Relaxed crystal structures

Mn5O8 (C2/m), relaxed in PBE:
{"group": "C2/m", "cell": {"a": 9.837, "b": 5.731, "c": 4.92, "beta": 100.55}, "sites": [["Mn", "4i", 0.2911, 0, 0.9063], ["Mn", "2a", 0, 0, 0], ["Mn", "4h", 0, 0.2548, 0.5], ["O", "4i", 0.1002, 0, 0.3665], ["O", "4i", 0.3961, 0, 0.6102], ["O", "8j", 0.1157, 0.2274, 0.8622]]}

Mn3In2O8 (C2), relaxed in PBE:
{"group": "C2", "cell": {"a": 10.539, "b": 5.783, "c": 5.228, "beta": 108.82}, "sites": [["Mn", "2a", 0, 0, 0], ["Mn", "2a", 0, 0.4875, 0], ["Mn", "2b", 0, 0.7437, 0.5], ["In", "4c", 0.2213, 0.2414, 0.663], ["O", "4c", 0.1033, 0.9747, 0.3847], ["O", "4c", 0.1055, 0.2413, 0.9365], ["O", "4c", 0.109, 0.7471, 0.9451], ["O", "4c", 0.1209, 0.5242, 0.4235]]}

Mn3Pd2O8 (C2/m), relaxed in PBE:
{"group": "C2/m", "cell": {"a": 10.552, "b": 5.725, "c": 5.069, "beta": 104.7}, "sites": [["Pd", "4i", 0.2647, 0, 0.9572], ["Mn", "2a", 0, 0, 0], ["Mn", "4h", 0, 0.2614, 0.5], ["O", "4i", 0.089, 0, 0.369], ["O", "4i", 0.4057, 0, 0.5905], ["O", "8j", 0.1112, 0.2297, 0.8739]]}

Pb2Mn3O8 (C2/m), relaxed in PBE:
{"group": "C2/m", "cell": {"a": 12.506, "b": 5.878, "c": 5.04, "beta": 109.75}, "sites": [["Pb", "4i", 0.3016, 0, 0.837], ["Mn", "2a", 0, 0, 0], ["Mn", "4h", 0, 0.2541, 0.5], ["O", "4i", 0.0832, 0, 0.3975], ["O", "4i", 0.4075, 0, 0.5327], ["O", "8j", 0.0859, 0.2236, 0.8882]]}

Zn2Mn3O8 (C2/m), relaxed in PBE:
{"group": "C2/m", "cell": {"a": 9.865, "b": 5.717, "c": 4.95, "beta": 101.86}, "sites": [["Zn", "4i", 0.2919, 0, 0.8999], ["Mn", "2a", 0, 0, 0], ["Mn", "4h", 0, 0.2565, 0.5], ["O", "4i", 0.0992, 0, 0.3697], ["O", "4i", 0.3953, 0, 0.5995], ["O", "8j", 0.1145, 0.2263, 0.8665]]}

Ag2Mn3O8 (C2/m), relaxed in PBE:
{"group": "C2/m", "cell": {"a": 11.244, "b": 5.796, "c": 4.944, "beta": 110.12}, "sites": [["Ag", "4i", 0.2844, 0, 0.8273], ["Mn", "2a", 0, 0, 0], ["Mn", "4h", 0, 0.2608, 0.5], ["O", "4i", 0.0951, 0, 0.405], ["O", "4i", 0.3994, 0, 0.5392], ["O", "8j", 0.0974, 0.2205, 0.8863]]}
